Relaxed point defects in InSe (P63/mmc)

Each is one defect in a periodic cell, named by the atoms that it adds and removes. Nearby atoms may have rearranged, and its site needn't be the most stable one. Unless it was free, the lattice is the bulk crystal's, which may come from another functional.

One In vacancy (In27Se28, charge +1, atomic moments summing to 1.3 μB), loosely relaxed in r2SCAN+rVV10:
55
Lattice="-8.0333 6.9571 0 -10.0416 -3.4785 0 -2.0083 3.4785 16.9306" pbc="T T T"
Se -8.186 -2.133 1.508
Se -9.975 1.034 1.49
Se -14.067 1.234 1.546
Se -5.932 1.229 1.538
Se -12.037 4.712 1.547
Se -8.046 4.7 1.514
Se -1.503 1.52 2.442
In -6.114 -1.134 2.715
In -11.909 2.292 2.666
In -8.062 2.317 2.686
In -16.1 2.516 2.695
In -10.014 5.943 2.722
In -3.924 2.393 2.775
In -12.086 2.304 5.45
In -8.021 2.305 5.476
In -14.088 5.841 5.502
In -10.021 5.763 5.539
In -6.075 5.822 5.479
In -4.048 2.361 5.596
Se -12.087 4.63 6.741
Se -14.087 1.218 6.79
Se -6.072 1.168 6.828
Se -8.019 4.623 6.799
Se -10.067 1.396 6.941
Se -2.228 1.024 6.992
Se -15.894 4.53 6.985
In -10.064 -1.15 7.205
Se -12.087 2.294 9.981
Se -8.03 2.293 10.002
Se -4.051 2.288 10.001
Se -10.045 5.731 10
Se -6.039 5.741 9.996
Se -18.088 5.772 10.045
Se -14.048 5.788 9.994
In -6.05 1.13 11.304
In -10.069 1.22 11.274
In -16.004 4.565 11.267
In -12.069 4.6 11.281
In -8.04 4.603 11.303
In -4.031 4.599 11.284
In -10.13 8.033 11.272
In -10.072 1.123 14.067
In -16.076 4.597 14.064
In -12.068 4.591 14.071
In -8.042 4.597 14.091
In -4.035 4.599 14.061
In -14.073 8.078 14.091
In -10.063 8.079 14.071
Se -12.073 2.272 15.335
Se -8.056 2.268 15.343
Se -14.069 5.75 15.34
Se -18.084 5.757 15.315
Se -10.058 5.76 15.335
Se -6.025 5.764 15.342
Se -12.058 9.245 15.344

One In vacancy (In27Se28, charge +3), loosely relaxed in r2SCAN+rVV10:
55
Lattice="-8.0333 6.9571 0 -10.0416 -3.4785 0 -2.0083 3.4785 16.9306" pbc="T T T"
Se -8.105 -2.1 1.332
Se -7.977 4.675 1.442
Se -13.97 1.206 1.539
Se -5.817 1.183 1.502
Se -11.982 4.584 1.526
Se -9.842 0.59 2.534
Se -1.432 1.471 2.506
In -7.9 2.32 2.588
In -16.039 2.579 2.579
In -9.976 5.901 2.583
In -6.077 -1.184 2.661
In -11.87 2.232 2.724
In -3.845 2.376 2.785
In -16.133 2.431 5.372
In -8.056 2.321 5.459
In -14.139 5.866 5.456
In -10.042 5.894 5.469
In -12.097 2.326 5.567
In -4.06 2.402 5.591
Se -12.09 4.715 6.668
Se -8.049 4.694 6.662
Se -6.098 1.195 6.776
Se -14.169 1.262 6.763
Se -15.918 4.558 6.942
Se -2.255 1.074 6.998
Se -10.054 1.454 6.977
In -10.076 -1.109 7.228
Se -12.112 2.299 9.954
Se -8.035 2.307 10.034
Se -4.068 2.29 10
Se -10.048 5.741 10.01
Se -6.052 5.741 9.987
Se -18.112 5.778 10.024
Se -14.067 5.799 9.979
In -16.024 4.571 11.247
In -6.058 1.126 11.303
In -10.106 1.227 11.26
In -12.091 4.599 11.255
In -8.05 4.618 11.312
In -4.044 4.603 11.276
In -10.152 8.042 11.283
In -16.114 4.609 14.047
In -10.135 1.112 14.054
In -12.099 4.57 14.052
In -8.071 4.603 14.123
In -4.062 4.61 14.063
In -14.094 8.064 14.111
In -10.087 8.082 14.088
Se -8.106 2.245 15.325
Se -14.092 5.733 15.332
Se -18.103 5.763 15.324
Se -10.106 5.751 15.333
Se -6.049 5.78 15.334
Se -12.092 9.253 15.348
Se -12.104 2.277 15.352

One In vacancy (In27Se28, charge -1), relaxed in r2SCAN+rVV10:
55
Lattice="-8.0333 6.9571 0 -10.0416 -3.4785 0 -2.0083 3.4785 16.9306" pbc="T T T"
Se -6.007 1.141 1.501
Se -14.095 1.197 1.507
Se -12.063 4.647 1.46
Se -8.064 4.628 1.491
Se -10.058 0.868 2.148
Se -1.77 1.318 2.133
Se -8.293 -2.14 2.162
In -7.977 2.343 2.836
In -12.107 2.376 2.835
In -4.072 2.366 2.831
In -10.061 5.745 2.827
In -5.957 -1.14 2.854
In -16.103 2.27 2.85
In -10.035 -1.149 4.233
In -7.965 2.34 5.612
In -12.102 2.371 5.611
In -4.07 2.361 5.598
In -10.055 5.73 5.604
In -6.058 5.745 5.62
In -13.985 5.807 5.616
Se -10.048 0.864 6.302
Se -1.764 1.309 6.298
Se -16.318 4.81 6.316
Se -14.083 1.185 6.943
Se -5.992 1.141 6.951
Se -12.047 4.638 6.993
Se -8.066 4.622 6.965
Se -12.029 2.309 10.017
Se -8.039 2.313 10.035
Se -4.001 2.31 10.033
Se -18.072 5.793 10.002
Se -14.069 5.79 10.036
Se -10.037 5.818 10.035
Se -6.022 5.808 10.032
In -10.043 1.139 11.305
In -14.051 1.162 11.287
In -6.026 1.158 11.297
In -16.086 4.646 11.312
In -12.048 4.632 11.284
In -8.036 4.642 11.296
In -10.027 8.132 11.319
In -10.059 1.163 14.09
In -16.064 4.639 14.101
In -12.043 4.611 14.072
In -8.032 4.634 14.087
In -3.998 4.651 14.077
In -14.055 8.113 14.087
In -10.038 8.119 14.107
Se -12.047 2.318 15.392
Se -8.035 2.31 15.352
Se -18.066 5.806 15.372
Se -14.032 5.786 15.351
Se -10.044 5.783 15.355
Se -6.01 5.787 15.354
Se -12.048 9.292 15.355

One In vacancy (In27Se28, charge -3), relaxed in r2SCAN+rVV10:
55
Lattice="-8.0333 6.9571 0 -10.0416 -3.4785 0 -2.0083 3.4785 16.9306" pbc="T T T"
Se -12.054 4.639 1.533
Se -14.075 1.156 1.571
Se -6.058 1.158 1.572
Se -8.044 4.66 1.57
Se -8.147 -2.242 1.738
Se -10.061 1.029 1.747
Se -1.942 1.23 1.695
In -6.05 -1.195 2.828
In -12.021 2.317 2.826
In -8.092 2.32 2.83
In -4.005 2.287 2.83
In -16.061 2.373 2.835
In -10.065 5.858 2.821
In -10.05 -1.173 4.225
In -12.017 2.315 5.626
In -8.082 2.318 5.62
In -3.999 2.282 5.621
In -16.057 2.367 5.624
In -14.08 5.755 5.625
In -10.062 5.851 5.626
Se -10.052 1.03 6.702
Se -16.176 4.71 6.719
Se -1.938 1.22 6.755
Se -14.068 1.151 6.883
Se -6.05 1.152 6.88
Se -12.048 4.635 6.92
Se -8.042 4.657 6.885
Se -12.04 2.316 10.022
Se -8.03 2.32 10.029
Se -4.011 2.326 10.028
Se -18.069 5.805 9.984
Se -14.051 5.796 10.025
Se -10.035 5.797 10.024
Se -6.014 5.804 10.021
In -10.042 1.147 11.292
In -14.056 1.167 11.306
In -6.023 1.159 11.3
In -12.046 4.635 11.3
In -8.027 4.644 11.296
In -16.078 4.652 11.284
In -10.026 8.126 11.279
In -10.044 1.163 14.093
In -16.062 4.637 14.085
In -12.039 4.621 14.1
In -8.024 4.636 14.094
In -3.997 4.647 14.108
In -14.043 8.113 14.098
In -10.031 8.119 14.08
Se -12.03 2.317 15.399
Se -8.023 2.311 15.361
Se -18.063 5.798 15.364
Se -14.042 5.787 15.363
Se -10.031 5.801 15.361
Se -6.011 5.798 15.369
Se -12.029 9.275 15.366

One In vacancy (In27Se28, charge +2, atomic moments summing to 0.6 μB), loosely relaxed in r2SCAN+rVV10:
55
Lattice="-8.0333 6.9571 0 -10.0416 -3.4785 0 -2.0083 3.4785 16.9306" pbc="T T T"
Se -9.994 1.092 1.439
Se -8.334 -2.102 1.526
Se -14.05 1.263 1.54
Se -8.074 4.721 1.502
Se -12.059 4.787 1.538
Se -5.916 1.243 1.606
Se -11.391 -1.922 2.626
In -11.902 2.37 2.644
In -6.19 -1.151 2.712
In -8.082 2.348 2.676
In -3.823 2.409 2.69
In -16.119 2.53 2.664
In -10.01 5.956 2.759
In -12.042 2.309 5.43
In -6.092 5.832 5.45
In -8.049 2.297 5.466
In -14.113 5.781 5.494
In -3.959 2.326 5.604
In -10.032 5.743 5.577
Se -14.075 1.202 6.707
Se -6.044 1.165 6.729
Se -12.103 4.61 6.75
Se -8.009 4.606 6.785
Se -2.215 0.993 7.037
Se -10.061 1.381 6.95
Se -15.89 4.493 7.011
In -10.046 -1.165 7.264
Se -12.089 2.291 9.966
Se -8.02 2.293 10
Se -4.05 2.28 10.005
Se -10.036 5.73 10.006
Se -6.037 5.733 9.992
Se -14.055 5.795 9.984
Se -18.086 5.771 10.066
In -6.05 1.125 11.306
In -10.072 1.233 11.271
In -15.995 4.555 11.267
In -12.076 4.598 11.26
In -8.033 4.599 11.307
In -4.029 4.595 11.277
In -10.134 8.027 11.282
In -10.083 1.114 14.062
In -16.083 4.59 14.065
In -12.081 4.581 14.051
In -8.048 4.585 14.107
In -4.041 4.595 14.053
In -14.08 8.069 14.101
In -10.065 8.075 14.083
Se -12.083 2.27 15.322
Se -8.071 2.251 15.348
Se -14.068 5.738 15.34
Se -10.08 5.746 15.334
Se -18.086 5.752 15.321
Se -6.027 5.758 15.344
Se -12.066 9.244 15.34

One In vacancy (In27Se28, charge -2, atomic moments summing to 0.7 μB), relaxed in r2SCAN+rVV10:
55
Lattice="-8.0333 6.9571 0 -10.0416 -3.4785 0 -2.0083 3.4785 16.9306" pbc="T T T"
Se -6.044 1.143 1.528
Se -14.087 1.172 1.529
Se -12.059 4.64 1.475
Se -8.059 4.644 1.523
Se -8.23 -2.179 1.999
Se -10.066 0.921 2
Se -1.851 1.282 1.968
In -5.985 -1.167 2.842
In -16.082 2.307 2.841
In -8.032 2.338 2.837
In -4.066 2.329 2.833
In -12.078 2.356 2.828
In -10.072 5.783 2.828
In -10.044 -1.163 4.231
In -8.027 2.337 5.621
In -4.061 2.328 5.61
In -12.073 2.351 5.616
In -14.017 5.784 5.619
In -10.07 5.774 5.621
In -6.041 5.781 5.62
Se -10.061 0.917 6.453
Se -1.849 1.276 6.48
Se -16.263 4.774 6.462
Se -6.034 1.143 6.924
Se -14.079 1.169 6.921
Se -8.059 4.641 6.938
Se -12.053 4.631 6.977
Se -12.025 2.312 10.011
Se -8.031 2.318 10.031
Se -4.003 2.318 10.025
Se -18.064 5.801 9.983
Se -14.059 5.795 10.026
Se -10.031 5.813 10.026
Se -6.013 5.811 10.024
In -10.038 1.141 11.297
In -14.045 1.167 11.289
In -6.021 1.159 11.297
In -12.043 4.634 11.283
In -8.028 4.647 11.294
In -16.08 4.653 11.298
In -10.02 8.135 11.295
In -10.047 1.164 14.095
In -16.057 4.639 14.098
In -12.033 4.613 14.081
In -8.024 4.636 14.095
In -3.99 4.654 14.091
In -14.041 8.115 14.097
In -10.027 8.123 14.096
Se -12.033 2.32 15.403
Se -8.024 2.311 15.36
Se -18.058 5.805 15.373
Se -14.026 5.785 15.357
Se -10.034 5.794 15.359
Se -6.004 5.791 15.366
Se -12.031 9.289 15.363

One Se vacancy (In28Se27, charge +2), relaxed in r2SCAN+rVV10:
55
Lattice="-8.0333 6.9571 0 -10.0416 -3.4785 0 -2.0083 3.4785 16.9306" pbc="T T T"
Se -8.049 -2.317 1.544
Se -10.063 1.173 1.542
Se -6.052 1.171 1.543
Se -2.034 1.162 1.547
Se -14.077 1.167 1.551
Se -12.071 4.647 1.555
Se -8.054 4.644 1.556
In -10.058 -1.15 2.803
In -6.043 -1.146 2.82
In -16.081 2.325 2.831
In -12.063 2.326 2.826
In -8.051 2.322 2.827
In -4.037 2.322 2.82
In -10.058 5.804 2.83
In -10.052 -1.16 5.586
In -12.053 2.312 5.615
In -8.047 2.316 5.618
In -4.017 2.319 5.61
In -14.073 5.793 5.611
In -10.046 5.801 5.62
In -6.034 5.802 5.621
Se -10.053 1.143 6.895
Se -14.069 1.158 6.893
Se -6.034 1.159 6.886
Se -2.008 1.167 6.892
Se -16.095 4.648 6.891
Se -12.062 4.636 6.886
Se -8.045 4.637 6.901
Se -12.006 2.267 9.954
Se -8.06 2.314 9.962
Se -4.021 2.317 9.966
Se -14.081 5.776 9.965
Se -10.006 5.849 9.951
Se -5.987 5.835 9.97
In -12.025 4.628 11.213
In -14.027 1.134 11.273
In -6.069 1.151 11.259
In -7.997 4.68 11.253
In -10.028 1.546 11.482
In -15.723 4.447 11.495
In -10.371 7.953 11.451
In -12.031 4.628 14.039
In -8.006 4.626 14.05
In -4.002 4.624 14.068
In -14.049 8.104 14.055
In -10.035 8.099 14.242
In -10.027 1.173 14.27
In -16.032 4.625 14.284
Se -10.011 5.734 15.348
Se -12.079 2.344 15.369
Se -7.968 2.334 15.371
Se -6.009 5.739 15.376
Se -18.062 5.79 15.423
Se -13.98 5.816 15.37
Se -12.068 9.28 15.361

One Se vacancy (In28Se27, charge -2), relaxed in r2SCAN+rVV10:
55
Lattice="-8.0333 6.9571 0 -10.0416 -3.4785 0 -2.0083 3.4785 16.9306" pbc="T T T"
Se -8.038 -2.296 1.572
Se -14.06 1.189 1.587
Se -10.056 1.205 1.581
Se -6.035 1.195 1.587
Se -2.033 1.187 1.571
Se -12.061 4.645 1.587
Se -8.042 4.655 1.59
In -10.052 -1.131 2.815
In -6.03 -1.133 2.843
In -16.069 2.344 2.849
In -10.051 5.822 2.846
In -12.054 2.341 2.882
In -8.039 2.341 2.868
In -4.021 2.35 2.861
In -10.049 -1.158 5.598
In -14.061 5.794 5.633
In -10.052 5.781 5.637
In -6.03 5.8 5.642
In -12.06 2.306 5.67
In -8.027 2.312 5.658
In -4.014 2.331 5.652
Se -10.04 1.141 6.917
Se -6.015 1.148 6.914
Se -14.081 1.165 6.938
Se -2.001 1.158 6.898
Se -12.068 4.64 6.922
Se -8.04 4.643 6.91
Se -16.091 4.654 6.899
Se -7.843 2.343 9.983
Se -10.104 5.611 10.014
Se -11.866 2.066 10.115
Se -3.797 2.282 10.066
Se -6.007 5.922 10.119
Se -14.165 5.63 10.171
In -9.582 8.024 11.15
In -5.862 1.077 11.225
In -16.715 5.009 11.215
In -9.674 0.827 11.251
In -12.057 4.429 11.297
In -7.997 4.624 11.269
In -4.003 4.613 11.304
In -10.057 1.276 14.043
In -16.236 4.724 13.972
In -14.049 8.145 14.028
In -10.112 8.19 13.985
In -12.063 4.609 14.079
In -8.063 4.64 14.066
In -4.054 4.652 14.111
Se -14.114 5.797 15.255
Se -10.064 5.806 15.339
Se -6.07 5.878 15.315
Se -12.114 2.339 15.435
Se -7.976 2.343 15.39
Se -18.163 5.888 15.399
Se -12.118 9.303 15.418

One interstitial In atom (In29Se28, charge +1), relaxed in r2SCAN+rVV10:
57
Lattice="-8.0333 6.9571 0 -10.0416 -3.4785 0 -2.0083 3.4785 16.9306" pbc="T T T"
Se -10.07 1.122 1.601
Se -14.075 1.157 1.595
Se -6.048 1.161 1.604
Se -12.036 4.639 1.594
Se -8.036 4.563 1.75
Se -7.999 -2.301 1.77
Se -2.066 1.162 1.766
In -5.914 -1.113 2.948
In -12.061 2.312 2.871
In -10.06 -1.117 2.993
In -8.063 2.184 2.959
In -16.017 2.274 2.979
In -4.131 2.368 2.956
In -10.083 5.741 2.983
In -16.049 2.317 5.74
In -12.05 2.324 5.66
In -8.034 2.292 5.735
In -4.047 2.349 5.731
In -14.026 5.825 5.726
In -10.047 5.788 5.745
In -10.053 -1.139 5.755
Se -14.035 1.184 6.985
Se -10.073 1.183 6.985
Se -6.026 1.169 7.01
Se -2.037 1.164 6.962
Se -12.054 4.614 6.975
Se -8.028 4.628 6.96
Se -16.058 4.655 6.95
Se -14.058 5.786 9.916
Se -10.009 5.771 9.941
Se -6.048 5.769 9.94
Se -12.056 2.324 9.968
Se -8.03 2.341 9.952
Se -4.025 2.3 9.977
Se -18.047 5.791 9.964
In -6.057 1.13 11.2
In -10.035 1.167 11.182
In -16.037 4.604 11.193
In -4.036 4.637 11.188
In -12.049 4.662 11.189
In -10.03 8.093 11.171
In -8.033 4.631 11.267
In -10.001 1.212 13.943
In -4.067 4.68 13.95
In -10.024 8.073 13.933
In -15.952 4.585 13.968
In -12.02 4.77 13.965
In -14.17 8.066 13.978
In -8.024 4.643 14.056
Se -12.047 2.392 15.177
Se -18.016 5.791 15.16
Se -12.085 9.255 15.158
Se -8.048 2.315 15.332
Se -14.035 5.792 15.322
Se -10.015 5.833 15.324
Se -6.009 5.798 15.331
In -2.007 3.477 16.927

One interstitial In atom (In29Se28, charge +3), relaxed in r2SCAN+rVV10:
57
Lattice="-8.0333 6.9571 0 -10.0416 -3.4785 0 -2.0083 3.4785 16.9306" pbc="T T T"
Se -10.084 1.122 1.535
Se -6.032 1.168 1.494
Se -11.998 4.654 1.54
Se -14.107 1.217 1.555
Se -8.12 -2.35 1.723
Se -1.943 1.117 1.693
Se -8.039 4.75 1.735
In -5.92 -1.112 2.824
In -8.061 2.209 2.817
In -12.057 2.333 2.84
In -4.102 2.397 2.824
In -10.066 -1.061 3.027
In -10.128 5.766 3.046
In -15.991 2.302 3.059
In -12.052 2.332 5.634
In -8.044 2.338 5.628
In -3.991 2.302 5.634
In -14.068 5.78 5.632
In -10.048 -1.136 5.786
In -10.071 5.781 5.809
In -6.008 5.792 5.818
Se -6.033 1.161 6.842
Se -14.009 1.116 6.934
Se -10.042 1.222 6.931
Se -2.037 1.172 6.973
Se -12.122 4.618 6.956
Se -8.04 4.598 6.968
Se -16.046 4.672 6.967
Se -7.96 2.337 9.972
Se -4.037 2.282 9.96
Se -12.044 2.356 9.958
Se -10.04 5.731 9.995
Se -18.045 5.781 9.953
Se -6.074 5.839 9.991
Se -14.05 5.793 10.086
In -14.077 1.162 11.109
In -10.012 1.173 11.114
In -10.035 8.089 11.139
In -6.015 1.174 11.296
In -12.038 4.616 11.298
In -8.03 4.623 11.293
In -16.091 4.651 11.293
In -9.956 1.19 13.878
In -4.092 4.653 13.869
In -10.018 8.016 13.898
In -15.98 4.557 14.103
In -8.027 4.621 14.087
In -12.022 4.746 14.109
In -14.165 8.065 14.104
Se -12.043 2.205 15.191
Se -18.14 5.839 15.23
Se -11.965 9.303 15.203
Se -8.087 2.299 15.387
Se -5.977 5.737 15.371
Se -14.051 5.786 15.433
Se -10 5.833 15.391
In -10.041 10.434 16.926

One interstitial In atom (In29Se28, charge -1), relaxed in r2SCAN+rVV10:
57
Lattice="-8.0333 6.9571 0 -10.0416 -3.4785 0 -2.0083 3.4785 16.9306" pbc="T T T"
Se -9.79 1.321 1.217
Se -6.046 1.346 1.477
Se -12.353 4.613 1.515
Se -14.001 1.223 1.598
Se -2.087 1.222 1.604
Se -8.151 4.828 1.656
Se -8.138 -2.352 1.793
In -11.769 2.17 2.701
In -10.387 5.757 2.734
In -10.172 -0.817 2.798
In -8.012 2.495 2.824
In -6.146 -0.897 2.858
In -4.058 2.425 2.852
In -14.579 2.982 3.61
In -7.599 6.58 3.694
In -12.06 2.281 5.534
In -10.138 -1.298 5.574
In -8.123 2.231 5.617
In -4.106 2.28 5.623
In -14.125 5.72 5.628
In -10.144 5.756 5.559
In -6.086 5.615 5.944
Se -10.101 1.065 6.887
Se -6.101 1.139 6.911
Se -2.128 1.086 6.88
Se -12.128 4.563 6.89
Se -13.946 1.055 6.987
Se -8.278 4.507 6.989
Se -16.133 4.639 6.961
Se -12.058 2.293 10.032
Se -8.049 2.282 10.018
Se -4.034 2.293 10.02
Se -18.089 5.768 10.014
Se -14.065 5.77 10.037
Se -10.059 5.784 10.036
Se -6.032 5.766 10.023
In -10.057 1.124 11.292
In -6.042 1.14 11.297
In -16.09 4.612 11.29
In -12.062 4.611 11.304
In -8.051 4.603 11.281
In -4.027 4.608 11.3
In -10.059 8.108 11.299
In -10.043 1.136 14.075
In -16.085 4.626 14.075
In -12.052 4.623 14.08
In -8.026 4.638 14.057
In -4.018 4.623 14.082
In -14.068 8.12 14.078
In -10.043 8.139 14.073
Se -8.046 2.318 15.343
Se -14.065 5.786 15.329
Se -10.028 5.803 15.317
Se -6.02 5.787 15.348
Se -12.041 2.296 15.351
Se -18.072 5.786 15.372
Se -12.057 9.265 15.363

One interstitial In atom (In29Se28, charge -3), relaxed in r2SCAN+rVV10:
57
Lattice="-8.0333 6.9571 0 -10.0416 -3.4785 0 -2.0083 3.4785 16.9306" pbc="T T T"
Se -9.85 1.887 1.206
Se -12.823 4.465 1.238
Se -13.721 0.799 1.279
Se -6.026 1.202 1.569
Se -1.999 0.789 1.685
Se -8.432 -2.037 1.814
Se -7.451 4.899 1.766
In -10.345 4.989 2.468
In -12.037 2.323 2.682
In -10.515 -0.413 2.752
In -3.903 2.164 2.82
In -7.894 2.568 2.84
In -6.222 -1.077 2.88
In -15.118 2.601 2.861
In -8.093 6.93 3.612
In -12.081 2.291 5.465
In -8.08 2.35 5.622
In -3.989 2.266 5.611
In -14.091 5.754 5.643
In -10.027 5.827 5.578
In -6.16 5.845 5.64
In -10.096 -1.297 5.666
Se -14.08 1.156 6.785
Se -10.095 1.155 6.837
Se -12.065 4.576 6.832
Se -6.058 1.166 6.868
Se -8.119 4.563 7.049
Se -2.122 1.165 7.089
Se -15.999 4.648 7.058
Se -8.035 2.24 9.98
Se -12.048 2.268 10.026
Se -4.015 2.29 10.025
Se -18.063 5.758 10.023
Se -14.04 5.766 10.045
Se -10.054 5.763 9.988
Se -5.987 5.761 9.999
In -8.027 4.587 11.222
In -10.038 1.122 11.299
In -6.031 1.142 11.309
In -16.06 4.592 11.296
In -12.034 4.595 11.295
In -4.016 4.596 11.322
In -10.038 8.076 11.287
In -8.021 4.662 14
In -10.036 1.16 14.082
In -16.058 4.62 14.086
In -12.013 4.646 14.077
In -3.993 4.633 14.106
In -14.063 8.157 14.097
In -10.018 8.153 14.07
Se -8.051 2.366 15.333
Se -14.034 5.801 15.305
Se -9.997 5.815 15.321
Se -6.016 5.767 15.345
Se -12.027 2.329 15.37
Se -18.045 5.796 15.37
Se -12.026 9.26 15.388

One interstitial In atom (In29Se28, charge +2, atomic moments summing to 0.7 μB), relaxed in r2SCAN+rVV10:
57
Lattice="-8.0333 6.9571 0 -10.0416 -3.4785 0 -2.0083 3.4785 16.9306" pbc="T T T"
Se -10.075 1.122 1.577
Se -14.084 1.178 1.585
Se -6.041 1.16 1.554
Se -12.022 4.639 1.574
Se -8.062 -2.332 1.747
Se -2.003 1.135 1.729
Se -8.038 4.649 1.74
In -5.922 -1.119 2.891
In -8.059 2.195 2.897
In -12.057 2.318 2.868
In -4.115 2.371 2.897
In -10.063 -1.092 3.014
In -16.004 2.279 3.018
In -10.104 5.748 3.013
In -12.051 2.324 5.658
In -8.038 2.313 5.69
In -4.018 2.322 5.689
In -14.05 5.798 5.684
In -10.052 -1.142 5.774
In -10.058 5.784 5.775
In -6.008 5.791 5.777
Se -6.029 1.159 6.932
Se -14.026 1.146 6.963
Se -10.056 1.197 6.963
Se -2.037 1.164 6.972
Se -12.085 4.617 6.966
Se -8.035 4.614 6.967
Se -16.054 4.658 6.961
Se -12.049 2.339 9.96
Se -7.998 2.338 9.96
Se -4.029 2.296 9.966
Se -18.047 5.79 9.953
Se -14.054 5.796 9.993
Se -10.025 5.757 9.962
Se -6.057 5.807 9.963
In -14.075 1.163 11.151
In -10.025 1.171 11.151
In -6.033 1.157 11.243
In -16.065 4.633 11.236
In -12.044 4.641 11.233
In -10.031 8.096 11.152
In -8.032 4.63 11.27
In -9.98 1.207 13.913
In -4.078 4.675 13.91
In -10.022 8.047 13.913
In -15.968 4.584 14.028
In -12.026 4.759 14.026
In -14.161 8.072 14.036
In -8.027 4.636 14.06
Se -12.045 2.306 15.187
Se -18.08 5.819 15.197
Se -12.022 9.286 15.18
Se -10.011 5.832 15.348
Se -5.999 5.777 15.341
Se -8.062 2.314 15.352
Se -14.042 5.793 15.372
In -10.041 10.434 16.928

One interstitial Se atom (In28Se29, charge +2), loosely relaxed in r2SCAN+rVV10:
57
Lattice="-8.0333 6.9571 0 -10.0416 -3.4785 0 -2.0083 3.4785 16.9306" pbc="T T T"
Se -7.957 4.374 1.003
In -10.037 5.859 1.093
Se -8.033 -2.039 1.367
Se -2.019 1.446 1.408
Se -12.259 4.614 1.419
Se -14.037 1.202 1.606
Se -10.067 1.229 1.575
Se -6.068 1.255 1.575
In -16.216 2.46 2.167
In -10.013 -1.133 2.836
In -6.047 -1.049 2.831
In -4.061 2.341 2.849
In -8.092 2.454 2.844
In -12.013 2.407 2.85
Se -7.619 5.977 4.248
In -9.975 -1.168 5.584
In -4.032 2.337 5.603
In -11.977 2.4 5.604
In -8.072 2.456 5.626
In -14.053 5.901 5.612
In -6.136 5.928 6.32
Se -13.995 1.193 6.862
Se -10.041 1.203 6.868
Se -6.039 1.246 6.871
Se -1.98 1.443 7.04
Se -12.219 4.618 7.015
Se -16.034 4.921 7.089
In -10 5.862 7.379
Se -7.926 4.364 7.483
Se -12.023 2.256 9.979
Se -14.082 5.767 10.024
Se -6.001 5.817 10.038
Se -8.017 2.195 10.069
Se -4.048 2.278 10.054
Se -18.073 5.766 10.057
Se -10.063 5.796 10.174
In -10.058 1.123 11.328
In -6.014 1.082 11.35
In -12.16 4.525 11.288
In -7.947 4.53 11.262
In -16.075 4.638 11.348
In -4 4.62 11.262
In -10.055 8.209 11.356
In -8.01 4.582 14.024
In -4.041 4.736 14.035
In -10.068 1.151 14.084
In -16.048 4.607 14.12
In -12.067 4.59 14.053
In -14.147 7.996 14.108
In -9.969 8.036 14.123
Se -12.071 9.285 15.234
Se -8.044 2.303 15.337
Se -10.029 5.691 15.286
Se -12.064 2.293 15.355
Se -14.027 5.722 15.407
Se -18.048 5.794 15.361
Se -6.06 5.759 15.359

One interstitial Se atom (In28Se29, charge +4), relaxed in r2SCAN+rVV10:
57
Lattice="-8.0333 6.9571 0 -10.0416 -3.4785 0 -2.0083 3.4785 16.9306" pbc="T T T"
In -10.102 5.808 0.934
Se -7.807 -2.132 1.135
Se -2.182 1.426 1.19
Se -7.949 4.425 1.218
Se -12.279 4.54 1.375
Se -6.058 1.196 1.52
Se -10.05 1.166 1.652
Se -14.108 1.182 1.756
In -9.982 -1.357 2.232
In -16.242 2.543 2.249
In -6.004 -1.082 2.822
In -4.075 2.25 2.852
In -8.018 2.34 2.859
In -12.03 2.4 2.86
Se -7.851 7.111 4.232
In -4.067 2.248 5.589
In -8.015 2.342 5.614
In -12.023 2.401 5.581
In -14.03 5.878 5.622
In -9.978 -1.354 6.241
In -16.229 2.542 6.229
Se -14.096 1.178 6.696
Se -10.052 1.171 6.809
Se -6.042 1.194 6.932
Se -12.277 4.539 7.068
Se -7.941 4.429 7.249
Se -2.181 1.421 7.265
Se -15.83 4.833 7.321
In -10.104 5.804 7.535
Se -7.999 2.243 10.004
Se -12.014 2.28 9.975
Se -5.992 5.816 10.02
Se -4.042 2.296 10.057
Se -18.047 5.773 10.053
Se -14.032 5.773 10.076
Se -10.04 5.775 10.221
In -6.021 1.115 11.333
In -14.031 1.16 11.253
In -10.027 1.155 11.284
In -7.897 4.528 11.28
In -16.053 4.629 11.349
In -10.043 8.229 11.341
In -12.143 4.509 11.356
In -10.033 1.137 14.046
In -8.007 4.597 14.038
In -4.029 4.756 14.029
In -16.039 4.608 14.122
In -12.044 4.609 14.121
In -14.155 7.98 14.086
In -9.909 8.023 14.098
Se -12.043 9.259 15.17
Se -12.026 2.272 15.346
Se -8.028 2.308 15.318
Se -10.003 5.727 15.339
Se -14.033 5.73 15.429
Se -18.033 5.798 15.363
Se -6.047 5.765 15.359

One interstitial Se atom (In28Se29, charge -2), relaxed in r2SCAN+rVV10:
57
Lattice="-8.0333 6.9571 0 -10.0416 -3.4785 0 -2.0083 3.4785 16.9306" pbc="T T T"
Se -15.648 4.387 1.23
Se -2.07 1.037 1.425
Se -9.991 1.223 1.44
Se -13.955 1.051 1.611
Se -11.9 4.489 1.644
Se -5.967 1.074 1.656
Se -7.909 4.625 1.669
In -9.796 -1.323 2.03
In -5.907 -1.299 2.885
In -7.987 2.24 2.865
In -15.906 2.322 2.929
In -9.963 5.765 2.882
In -3.873 2.278 2.964
In -11.99 2.089 3.06
Se -9.169 -1.754 4.439
In -11.279 -0.393 5.034
In -8.245 2.314 5.627
In -9.978 5.994 5.65
In -4.242 2.202 5.73
In -15.994 2.428 5.717
In -14.179 5.706 5.695
In -12.165 2.629 5.821
Se -8.025 4.686 6.827
Se -14.064 1.071 6.929
Se -6.307 1.118 6.924
Se -10.2 1.253 6.958
Se -2.11 1.274 6.955
Se -11.962 4.932 7.033
Se -15.707 4.42 7.309
Se -7.994 2.304 10.044
Se -3.984 2.311 10.033
Se -5.983 5.743 10.03
Se -18.037 5.784 9.992
Se -14.003 5.807 10.048
Se -9.986 5.77 10.022
Se -12.026 2.306 10.059
In -16.031 4.611 11.242
In -10.008 1.131 11.283
In -5.983 1.158 11.32
In -12.002 4.637 11.3
In -7.991 4.622 11.314
In -3.99 4.613 11.325
In -9.999 8.097 11.264
In -16.017 4.592 14.026
In -10 8.078 14.044
In -9.964 1.111 14.068
In -12 4.636 14.085
In -7.993 4.616 14.083
In -3.991 4.582 14.107
In -14.008 8.093 14.097
Se -11.984 2.283 15.317
Se -18.022 5.733 15.311
Se -14.031 5.756 15.34
Se -7.977 2.301 15.354
Se -9.986 5.78 15.363
Se -5.984 5.782 15.352
Se -11.982 9.218 15.371
